Relaxed structures from a DFT study of Mg on Ga's site at the As core of the perfect 60° dislocation in GaAs (F-43m)

They can include metastable forms and reference structures, such as a clean host or a free molecule. Learned potentials proposed many of the starting structures, and made any amorphous part.

The defect in the dipole's cell (As288Ga287Mg, charge +1), relaxed in r2SCAN:
576
Lattice="18.9511 -19.7375 -0.8986 22.6495 19.7375 0.508 0 0 16.0337" pbc="T T T"
As 24.826 -0.432 -0.226
As 23.017 -3.708 0.009
Ga 18.337 -2.874 -0.011
Ga 25.325 -2.869 0.014
Ga 23.188 -6.173 0.138
As 16.096 -3.751 0.082
As 20.626 -16.862 0.209
Ga 23.004 -16.026 0.203
As 23.19 -13.56 0.235
Ga 25.563 -12.773 0.249
As 25.612 -10.277 0.229
Ga 20.935 -9.454 0.22
As 20.879 -6.991 0.159
As 27.959 -6.915 0.205
Ga 16.274 -6.191 0.218
As 30.338 -3.434 0.189
Ga 16.115 -16.037 0.266
As 16.277 -13.582 0.328
Ga 18.582 -12.743 0.264
As 18.629 -10.285 0.266
Ga 27.958 -9.435 0.27
Ga 30.302 -5.992 0.272
Ga 14.074 -9.479 0.383
As 14.015 -7.057 0.385
Ga 11.645 -2.994 0.405
As 11.139 -0.622 0.367
As 11.789 -10.288 0.513
Ga 32.874 -2.741 0.495
Ga 9.48 -6.362 0.619
As 7.166 -7.047 0.726
As 9.474 -3.982 0.748
As 40.417 -0.436 0.664
As 33.499 -0.319 0.742
Ga 35.906 0.442 0.695
As 36.455 2.866 0.84
Ga 5.156 -2.866 0.877
Ga 1.185 0.44 1.046
Ga 32.14 3.97 1.01
Ga 34.447 7.044 0.962
As 5.656 -0.456 1.068
Ga 8.044 0.326 1.057
As 8.667 2.695 1.123
As 32.133 6.358 1.065
As 29.905 3.111 1.151
Ga 27.565 7.077 1.245
Ga 29.818 10.284 1.166
Mg 11.265 3.374 1.311
As 11.312 6.047 1.25
Ga 13.619 6.939 1.326
As 13.667 9.459 1.275
As 27.524 9.497 1.26
Ga 16.003 10.278 1.349
Ga 25.328 13.585 1.341
Ga 25.452 3.742 1.419
As 18.403 6.148 1.41
As 25.316 6.188 1.357
Ga 20.706 6.977 1.406
As 20.668 9.441 1.378
Ga 22.97 10.278 1.352
As 23.025 12.735 1.381
As 16.068 12.766 1.355
Ga 18.424 13.558 1.396
As 25.494 16.035 1.422
As 16.253 2.837 1.468
As 23.216 2.859 1.512
Ga 18.551 3.68 1.497
As 18.621 16.023 1.459
Ga 20.992 16.863 1.465
As 14.433 -0.532 1.551
Ga 16.668 0.392 1.668
Ga 23.625 0.42 1.736
As 21.366 -0.439 1.752
As 28.275 -0.359 1.774
As 19.517 -3.713 2.018
Ga 21.798 -2.88 1.982
As 26.605 -3.655 2.063
Ga 14.929 -2.905 2.062
Ga 28.952 -2.772 2.122
Ga 30.269 0.902 2.07
Ga 19.524 -16.024 2.222
Ga 22.044 -12.737 2.239
As 22.098 -10.269 2.227
Ga 24.432 -9.456 2.222
As 17.425 -7.012 2.223
As 24.393 -6.977 2.159
Ga 19.705 -6.17 2.154
Ga 26.72 -6.135 2.185
As 17.189 -16.885 2.26
As 19.71 -13.565 2.263
Ga 15.184 -12.729 2.345
As 29.112 -10.296 2.304
Ga 17.49 -9.46 2.274
As 31.478 -6.884 2.308
As 15.204 -10.294 2.374
Ga 12.875 -6.257 2.404
As 12.745 -3.846 2.389
Ga 10.643 -9.518 2.539
Ga 33.854 -6.122 2.454
As 34.014 -3.637 2.507
As 10.617 -7.121 2.597
Ga 36.447 -2.864 2.569
As 36.964 -0.432 2.689
Ga 39.343 0.418 2.677
Ga 6.077 -6.204 2.753
Ga 8.465 -3.08 2.792
Ga 32.57 0.729 2.79
As 6.163 -3.775 2.856
Ga 35.46 3.79 2.862
As 35.542 6.212 2.947
As 2.253 -0.416 3.049
As 33.171 3.085 2.984
As 9.046 -0.716 3.073
Ga 4.627 0.437 3.081
As 5.154 2.864 3.121
Ga 7.596 3.604 3.123
Ga 30.999 7.117 3.092
As 30.967 9.518 3.148
Ga 28.766 3.906 3.171
As 7.766 6.104 3.157
As 28.72 6.313 3.232
Ga 10.153 6.917 3.209
As 14.876 6.117 3.348
As 24.113 9.456 3.349
Ga 12.488 10.321 3.257
Ga 26.395 10.307 3.28
As 26.428 12.742 3.329
As 12.757 2.67 3.37
As 26.603 2.913 3.43
As 21.883 6.158 3.416
Ga 17.195 6.961 3.398
Ga 24.162 7.006 3.365
As 17.18 9.442 3.362
Ga 19.505 10.261 3.381
As 19.571 12.729 3.399
Ga 21.898 13.563 3.394
Ga 24.427 16.889 3.442
Ga 13.198 0.256 3.486
As 19.771 2.857 3.528
Ga 15.012 3.623 3.46
Ga 22.045 3.701 3.5
As 22.094 16.022 3.462
As 17.9 -0.443 3.719
Ga 20.163 0.411 3.717
Ga 27.047 0.496 3.727
As 24.825 -0.432 3.782
As 23.017 -3.708 4.017
Ga 18.336 -2.874 3.999
Ga 25.325 -2.869 4.022
Ga 23.188 -6.173 4.146
As 16.093 -3.749 4.085
As 20.621 -16.861 4.225
Ga 22.996 -16.024 4.224
As 23.19 -13.558 4.245
Ga 25.563 -12.772 4.25
As 25.611 -10.277 4.238
Ga 20.935 -9.454 4.228
As 20.878 -6.991 4.167
As 27.958 -6.911 4.218
Ga 16.272 -6.189 4.225
As 30.338 -3.435 4.198
Ga 16.115 -16.036 4.276
As 16.277 -13.582 4.337
Ga 18.582 -12.742 4.273
As 18.628 -10.285 4.274
Ga 27.955 -9.429 4.284
Ga 30.302 -5.993 4.281
Ga 14.073 -9.478 4.391
As 14.013 -7.055 4.392
Ga 11.642 -3.005 4.411
As 11.14 -0.637 4.374
As 11.788 -10.287 4.522
Ga 32.874 -2.741 4.504
Ga 9.478 -6.364 4.628
As 7.164 -7.048 4.734
As 40.415 -0.437 4.675
Ga 35.906 0.443 4.704
As 9.47 -3.985 4.755
As 33.499 -0.319 4.751
As 36.454 2.866 4.849
Ga 5.174 -2.851 4.883
Ga 32.14 3.97 5.018
Ga 34.447 7.045 4.97
As 5.713 -0.438 5.075
Ga 8.146 0.346 5.061
Ga 1.183 0.439 5.059
As 8.83 2.752 5.125
As 32.133 6.358 5.074
As 29.904 3.111 5.158
As 11.319 5.999 5.247
Ga 29.817 10.283 5.174
Ga 11.419 3.437 5.278
Ga 13.652 6.915 5.328
Ga 27.565 7.076 5.253
As 13.658 9.442 5.282
As 27.524 9.496 5.269
Ga 25.333 13.591 5.349
Ga 25.452 3.742 5.427
As 18.408 6.152 5.417
As 25.316 6.188 5.366
Ga 20.711 6.981 5.415
As 20.67 9.444 5.386
Ga 15.999 10.267 5.356
Ga 22.973 10.281 5.361
As 23.03 12.739 5.389
As 16.063 12.758 5.363
Ga 18.421 13.554 5.405
As 25.507 16.042 5.43
As 16.288 2.836 5.494
As 23.217 2.86 5.52
Ga 18.578 3.686 5.518
As 18.619 16.02 5.468
Ga 20.991 16.862 5.475
As 14.467 -0.55 5.584
Ga 16.694 0.391 5.685
Ga 23.626 0.42 5.744
As 21.368 -0.44 5.76
As 28.275 -0.359 5.782
As 19.518 -3.714 6.025
Ga 21.799 -2.881 5.991
As 26.605 -3.654 6.072
Ga 14.938 -2.928 6.081
Ga 28.951 -2.773 6.13
Ga 30.269 0.902 6.076
Ga 19.521 -16.023 6.234
Ga 22.044 -12.734 6.248
As 22.097 -10.268 6.236
Ga 24.43 -9.457 6.231
As 17.423 -7.011 6.23
As 24.393 -6.978 6.167
Ga 19.705 -6.17 6.162
Ga 26.719 -6.135 6.196
As 17.187 -16.885 6.271
As 19.71 -13.565 6.272
As 29.12 -10.322 6.301
Ga 17.489 -9.459 6.281
As 31.477 -6.891 6.316
Ga 15.183 -12.728 6.353
As 15.203 -10.293 6.382
Ga 12.874 -6.26 6.413
As 12.745 -3.849 6.397
Ga 10.643 -9.519 6.548
Ga 33.852 -6.127 6.462
As 34.012 -3.64 6.515
As 10.616 -7.121 6.606
Ga 36.446 -2.866 6.578
As 36.962 -0.433 6.698
Ga 39.341 0.418 6.687
Ga 6.077 -6.203 6.762
Ga 8.465 -3.084 6.799
Ga 32.568 0.729 6.798
As 6.162 -3.773 6.866
Ga 35.458 3.79 6.87
As 33.169 3.085 6.993
As 35.541 6.212 6.955
As 9.049 -0.719 7.095
As 2.269 -0.414 7.053
Ga 4.651 0.439 7.076
As 5.202 2.865 7.111
Ga 7.663 3.616 7.129
Ga 30.999 7.117 7.1
Ga 28.767 3.906 7.179
As 7.764 6.109 7.165
As 28.72 6.313 7.24
Ga 10.149 6.88 7.233
As 30.967 9.518 7.157
As 12.678 2.709 7.346
Ga 12.489 10.312 7.265
Ga 26.395 10.307 7.289
As 26.429 12.743 7.338
As 26.604 2.913 7.437
Ga 15.001 3.634 7.442
As 14.881 6.12 7.364
As 21.885 6.159 7.424
Ga 17.206 6.962 7.408
Ga 24.163 7.007 7.374
As 17.179 9.441 7.371
As 24.114 9.457 7.358
Ga 19.506 10.261 7.389
As 19.572 12.729 7.407
Ga 21.9 13.564 7.402
Ga 24.434 16.891 7.447
Ga 13.157 0.247 7.452
As 19.784 2.856 7.543
Ga 22.054 3.703 7.512
As 22.099 16.023 7.469
As 17.91 -0.445 7.735
Ga 20.172 0.409 7.728
Ga 27.049 0.496 7.735
As 24.827 -0.431 7.79
As 23.018 -3.708 8.024
Ga 18.341 -2.878 8.009
Ga 25.325 -2.868 8.03
As 16.1 -3.756 8.101
As 20.639 -16.861 8.226
Ga 23.025 -16.028 8.22
As 25.611 -10.278 8.246
Ga 20.933 -9.453 8.236
As 20.878 -6.991 8.174
As 27.96 -6.923 8.222
Ga 16.274 -6.195 8.236
Ga 23.188 -6.174 8.154
As 30.337 -3.438 8.206
Ga 16.109 -16.036 8.283
As 16.275 -13.581 8.344
As 23.193 -13.56 8.251
Ga 25.563 -12.772 8.267
Ga 18.581 -12.741 8.28
As 18.627 -10.285 8.281
Ga 27.96 -9.447 8.288
Ga 30.301 -5.997 8.289
Ga 14.073 -9.479 8.4
As 14.014 -7.057 8.401
Ga 11.646 -3.012 8.422
As 11.137 -0.641 8.396
As 11.788 -10.288 8.53
Ga 32.872 -2.743 8.511
Ga 9.478 -6.364 8.637
As 7.165 -7.047 8.743
As 40.422 -0.437 8.681
Ga 35.903 0.442 8.712
As 9.471 -3.983 8.765
As 33.496 -0.321 8.759
Ga 5.174 -2.85 8.894
As 36.45 2.866 8.857
Ga 32.14 3.97 9.027
Ga 34.446 7.044 8.979
As 5.709 -0.436 9.086
Ga 8.138 0.339 9.082
Ga 1.193 0.441 9.062
As 32.133 6.358 9.082
As 8.822 2.748 9.154
As 29.904 3.111 9.168
Ga 29.818 10.283 9.183
Ga 11.365 3.453 9.295
As 11.316 6.002 9.271
Ga 13.654 6.915 9.347
Ga 27.566 7.077 9.262
As 13.657 9.44 9.293
As 27.525 9.497 9.277
Ga 25.458 3.743 9.437
As 18.407 6.15 9.428
As 25.317 6.188 9.375
Ga 20.712 6.98 9.424
As 20.67 9.443 9.395
Ga 16 10.266 9.367
Ga 22.973 10.28 9.369
As 23.029 12.738 9.398
As 16.063 12.756 9.372
Ga 18.422 13.554 9.413
Ga 25.333 13.591 9.357
As 25.507 16.043 9.439
As 16.264 2.834 9.489
As 23.224 2.859 9.529
Ga 18.565 3.684 9.516
As 18.62 16.02 9.476
Ga 20.993 16.862 9.482
As 14.452 -0.539 9.57
Ga 16.685 0.388 9.69
As 21.373 -0.441 9.77
As 28.275 -0.359 9.79
Ga 23.63 0.42 9.754
As 19.522 -3.717 10.034
Ga 21.802 -2.883 9.999
As 26.605 -3.655 10.077
Ga 14.933 -2.923 10.084
Ga 28.951 -2.773 10.137
Ga 30.269 0.902 10.086
Ga 19.521 -16.023 10.23
As 22.097 -10.268 10.242
Ga 24.43 -9.457 10.24
As 17.427 -7.017 10.239
As 24.393 -6.978 10.174
Ga 19.707 -6.172 10.171
Ga 26.72 -6.136 10.199
As 17.187 -16.885 10.273
As 19.71 -13.565 10.277
Ga 22.044 -12.735 10.254
As 29.119 -10.322 10.313
Ga 17.49 -9.463 10.29
As 31.476 -6.89 10.324
Ga 15.183 -12.729 10.361
As 15.203 -10.294 10.391
Ga 12.876 -6.261 10.423
As 12.746 -3.85 10.41
Ga 33.852 -6.127 10.471
As 34.012 -3.64 10.523
Ga 10.643 -9.519 10.557
As 10.617 -7.121 10.614
Ga 36.446 -2.866 10.585
As 36.962 -0.433 10.704
Ga 39.341 0.418 10.69
Ga 6.077 -6.203 10.77
Ga 8.464 -3.084 10.81
Ga 32.568 0.729 10.807
As 6.162 -3.774 10.876
Ga 35.458 3.79 10.879
As 33.169 3.085 11.002
As 35.541 6.212 10.963
As 9.043 -0.719 11.116
As 2.267 -0.414 11.061
Ga 4.647 0.44 11.09
As 5.199 2.865 11.123
Ga 31 7.118 11.109
Ga 7.66 3.616 11.164
Ga 28.767 3.906 11.189
As 7.763 6.109 11.181
As 28.72 6.313 11.249
As 30.968 9.518 11.165
As 12.673 2.707 11.323
Ga 10.148 6.881 11.264
Ga 12.488 10.313 11.278
Ga 26.395 10.307 11.297
As 26.428 12.743 11.346
As 26.605 2.913 11.448
Ga 14.995 3.632 11.449
As 14.879 6.119 11.378
As 21.885 6.159 11.434
Ga 17.205 6.961 11.419
Ga 24.163 7.006 11.382
As 17.179 9.44 11.381
As 24.114 9.456 11.366
Ga 19.506 10.26 11.398
As 19.572 12.728 11.416
Ga 21.899 13.563 11.41
Ga 13.156 0.243 11.454
As 19.782 2.855 11.541
Ga 22.053 3.702 11.515
As 22.098 16.023 11.478
Ga 24.432 16.891 11.456
As 17.907 -0.446 11.738
Ga 20.169 0.408 11.733
Ga 27.05 0.496 11.744
As 24.828 -0.433 11.8
As 23.018 -3.709 12.034
Ga 18.341 -2.879 12.015
Ga 25.327 -2.87 12.039
As 16.103 -3.761 12.101
As 20.62 -16.861 12.227
Ga 22.994 -16.024 12.216
Ga 20.935 -9.455 12.245
As 20.879 -6.992 12.184
As 27.958 -6.913 12.227
Ga 16.276 -6.199 12.241
Ga 23.188 -6.174 12.163
As 30.337 -3.435 12.213
Ga 16.115 -16.037 12.29
As 23.19 -13.558 12.258
Ga 25.563 -12.771 12.283
Ga 18.582 -12.743 12.289
As 18.629 -10.286 12.291
As 25.611 -10.276 12.253
Ga 27.955 -9.431 12.293
Ga 30.302 -5.993 12.296
As 16.277 -13.582 12.352
Ga 14.074 -9.479 12.409
As 14.015 -7.057 12.411
Ga 11.646 -3.01 12.434
As 11.138 -0.639 12.407
As 11.788 -10.288 12.539
Ga 32.874 -2.742 12.519
Ga 9.479 -6.365 12.645
As 40.415 -0.437 12.687
Ga 35.906 0.442 12.719
As 7.165 -7.048 12.751
As 9.472 -3.984 12.774
As 33.499 -0.32 12.767
Ga 5.172 -2.851 12.904
As 36.455 2.866 12.864
Ga 32.14 3.971 13.036
Ga 34.447 7.044 12.988
As 5.707 -0.438 13.096
Ga 8.134 0.348 13.102
Ga 1.182 0.44 13.066
As 32.133 6.358 13.091
As 8.823 2.751 13.178
As 29.905 3.111 13.177
Ga 29.817 10.283 13.191
Ga 11.413 3.435 13.319
As 11.316 5.998 13.293
Ga 27.565 7.076 13.27
As 13.657 9.442 13.303
As 27.524 9.496 13.286
Ga 25.453 3.742 13.445
As 18.406 6.15 13.438
As 25.316 6.187 13.383
Ga 13.649 6.915 13.363
Ga 20.71 6.98 13.432
As 20.67 9.443 13.403
Ga 15.999 10.267 13.377
Ga 22.973 10.28 13.378
As 23.029 12.738 13.406
As 16.063 12.757 13.38
Ga 18.421 13.554 13.422
Ga 25.332 13.59 13.366
As 25.506 16.042 13.447
As 16.28 2.836 13.486
As 23.217 2.859 13.537
Ga 18.572 3.683 13.516
As 18.618 16.02 13.484
Ga 20.99 16.862 13.489
As 14.462 -0.561 13.564
Ga 16.683 0.389 13.693
As 21.368 -0.44 13.779
As 28.276 -0.359 13.8
Ga 23.626 0.42 13.761
As 19.52 -3.715 14.043
Ga 21.8 -2.881 14.008
As 26.606 -3.655 14.088
Ga 14.94 -2.933 14.084
Ga 28.952 -2.772 14.147
Ga 30.27 0.902 14.095
Ga 19.524 -16.024 14.243
Ga 24.432 -9.456 14.249
As 17.425 -7.013 14.249
As 24.393 -6.978 14.184
Ga 19.706 -6.171 14.179
Ga 26.721 -6.136 14.21
As 17.189 -16.885 14.284
As 19.71 -13.565 14.287
Ga 22.043 -12.737 14.263
As 22.098 -10.269 14.252
As 29.113 -10.299 14.31
Ga 17.49 -9.461 14.299
As 31.477 -6.883 14.331
Ga 15.184 -12.729 14.37
As 15.204 -10.295 14.399
Ga 12.875 -6.26 14.431
As 12.748 -3.849 14.42
Ga 33.853 -6.123 14.479
As 34.013 -3.637 14.531
Ga 10.643 -9.519 14.565
As 10.617 -7.121 14.623
Ga 36.447 -2.864 14.594
As 36.963 -0.432 14.713
Ga 39.342 0.418 14.701
Ga 6.076 -6.205 14.778
Ga 8.462 -3.085 14.817
Ga 32.57 0.729 14.815
As 6.16 -3.777 14.884
Ga 35.461 3.79 14.887
As 33.171 3.085 15.01
As 35.542 6.212 14.972
As 9.031 -0.723 15.13
As 2.252 -0.416 15.066
Ga 4.624 0.438 15.087
As 5.152 2.865 15.113
Ga 30.999 7.117 15.118
Ga 7.59 3.606 15.161
Ga 28.766 3.906 15.197
As 7.766 6.106 15.187
As 30.967 9.518 15.174
As 12.714 2.69 15.322
As 28.72 6.313 15.258
Ga 10.155 6.913 15.286
Ga 12.487 10.321 15.285
Ga 26.394 10.306 15.305
Ga 13.155 0.266 15.416
Ga 14.985 3.621 15.428
As 14.873 6.117 15.39
As 21.883 6.158 15.442
Ga 17.194 6.959 15.427
Ga 24.162 7.005 15.39
As 17.179 9.441 15.389
As 24.113 9.455 15.375
Ga 19.505 10.26 15.406
As 19.571 12.728 15.424
As 26.427 12.741 15.355
Ga 21.898 13.563 15.418
As 26.603 2.913 15.456
Ga 22.045 3.701 15.526
As 22.094 16.022 15.485
Ga 24.426 16.889 15.463
As 19.772 2.856 15.553
As 17.899 -0.442 15.748
Ga 20.163 0.41 15.742
Ga 27.048 0.496 15.753
